Relaxed surfaces of Ba2NaO5 (C2/m)

Miller indices refer to the conventional cell with roughly a = 7.8 Å, b = 3.8 Å, c = 17.4 Å, beta = 102.8°. A slab's termination, or an adsorbate's site, needn't be the most stable one. Unless it was free, the lattice is the bulk crystal's, which may come from another functional.

A (20-3) slab (12 Ba, 6 Na and 30 O atoms), relaxed in r2SCAN:
48
Lattice="3.7695 0 0 -1.8847 18.8649 0 0 0 25.3305" pbc="T T F"
O 1.885 9.235 7.879
Na 0 10.608 8.076
O 1.885 5.494 8.167
O 1.885 1.681 8.397
O 0 16.731 8.586
Ba 0 7.45 8.813
O 0 12.812 8.875
Ba 0 3.633 9.061
Ba 1.885 18.68 9.271
O 1.885 9.521 9.361
Ba 1.885 14.855 9.454
O 1.885 5.588 9.655
O 1.885 1.763 9.886
O 0 16.801 10.076
Na 1.885 11.709 10.208
O 0 13.09 10.35
O 0 7.506 11.448
Na 1.885 8.887 11.575
O 0 3.778 11.716
O 1.885 18.826 11.927
O 1.885 15.003 12.138
Ba 1.885 5.734 12.336
O 1.885 11.037 12.424
Ba 1.885 1.916 12.568
Ba 0 16.949 12.763
O 0 7.828 12.907
Ba 0 13.131 12.995
O 0 3.862 13.193
O 0 0.039 13.404
O 1.885 15.086 13.615
Na 0 9.978 13.755
O 1.885 11.359 13.882
O 1.885 5.775 14.98
Na 0 7.156 15.123
O 1.885 2.064 15.254
O 0 17.102 15.445
O 0 13.277 15.675
Ba 0 4.01 15.876
O 0 9.344 15.969
Ba 0 0.185 16.059
Ba 1.885 15.232 16.269
O 1.885 6.053 16.455
Ba 1.885 11.415 16.518
O 1.885 2.134 16.744
O 0 17.184 16.934
O 0 13.37 17.163
Na 1.885 8.257 17.254
O 0 9.63 17.452

A (10-2) slab (16 Ba, 8 Na and 40 O atoms), relaxed in r2SCAN:
64
Lattice="3.7695 0 0 0 20.8969 0 0 0 28.5545" pbc="T T F"
O 0 13.416 7.964
O 0 17.29 8.308
O 0 0.128 8.807
Na 1.885 12.198 8.847
Ba 1.885 15.295 8.806
O 0 3.854 9.239
Ba 1.885 19.034 9.325
O 0 7.524 9.521
O 0 13.457 9.462
Ba 1.885 1.877 9.805
O 0 17.089 9.785
Na 1.885 8.764 9.998
Ba 1.885 5.616 10.183
O 0 20.837 10.286
O 0 3.704 10.723
O 1.885 10.897 10.907
O 0 7.595 11.031
O 1.885 14.928 11.498
Ba 0 12.914 11.953
O 1.885 18.711 11.965
Na 0 9.646 12.157
O 1.885 10.957 12.413
Ba 0 16.7 12.446
O 1.885 1.61 12.458
O 1.885 5.29 12.814
O 1.885 14.71 12.962
Ba 0 20.489 12.951
Na 0 6.629 13.119
Ba 0 3.393 13.413
O 1.885 18.512 13.431
O 1.885 1.435 13.928
O 0 8.634 14.247
O 1.885 5.345 14.307
O 0 12.544 14.627
Ba 1.885 10.586 15.141
O 0 16.363 15.124
Na 1.885 7.349 15.435
Ba 1.885 14.387 15.603
O 0 20.166 15.592
O 0 8.689 15.74
O 0 3.022 16.141
O 0 12.369 16.096
Ba 1.885 18.175 16.108
Na 1.885 4.333 16.397
Ba 1.885 1.065 16.601
O 0 16.165 16.59
O 0 19.948 17.056
O 1.885 6.383 17.524
O 0 3.082 17.647
O 1.885 10.275 17.831
O 1.885 14.038 18.268
Ba 0 8.362 18.372
Na 0 5.215 18.556
Ba 0 12.102 18.749
O 1.885 17.787 18.769
O 1.885 6.454 19.033
O 1.885 0.522 19.092
Ba 0 15.841 19.23
O 1.885 10.125 19.315
Na 0 1.781 19.707
O 1.885 13.851 19.747
Ba 0 19.581 19.749
O 1.885 17.586 20.247
O 1.885 0.562 20.59

A (10-1) slab (12 Ba, 6 Na and 30 O atoms), relaxed in r2SCAN:
48
Lattice="3.7695 0 0 0 17.5002 0 0 0 29.1933" pbc="T T F"
O 1.885 5.858 7.885
Na 0 7.165 8.108
O 1.885 2.361 9.061
Ba 0 4.356 9.278
O 1.885 6.469 9.268
O 1.885 16.241 10.08
Ba 0 0.761 10.342
O 1.885 2.785 10.491
O 1.885 12.583 11.064
Ba 0 14.616 11.337
Na 1.885 6.67 11.511
O 1.885 16.631 11.519
O 0 5.243 11.796
O 1.885 8.901 12.13
Ba 0 10.95 12.342
O 1.885 12.976 12.503
O 0 1.562 12.862
Ba 1.885 3.659 13.054
O 0 5.73 13.21
O 1.885 9.393 13.547
Na 0 8.008 13.649
O 0 15.362 13.883
Ba 1.885 17.42 14.092
O 0 1.954 14.287
O 0 11.656 14.906
Ba 1.885 13.69 15.101
O 0 15.747 15.31
Na 0 5.602 15.545
O 1.885 4.217 15.646
O 0 7.88 15.983
Ba 1.885 9.95 16.14
O 0 12.048 16.331
O 1.885 0.633 16.69
Ba 0 2.659 16.851
O 1.885 4.708 17.063
O 0 8.367 17.397
Na 1.885 6.939 17.683
O 1.885 14.478 17.674
Ba 0 16.494 17.857
O 1.885 1.026 18.129
O 1.885 10.825 18.702
Ba 0 12.848 18.851
O 1.885 14.869 19.113
O 1.885 7.14 19.925
Ba 0 9.253 19.916
O 1.885 11.248 20.132
Na 0 6.444 21.086
O 1.885 7.751 21.309
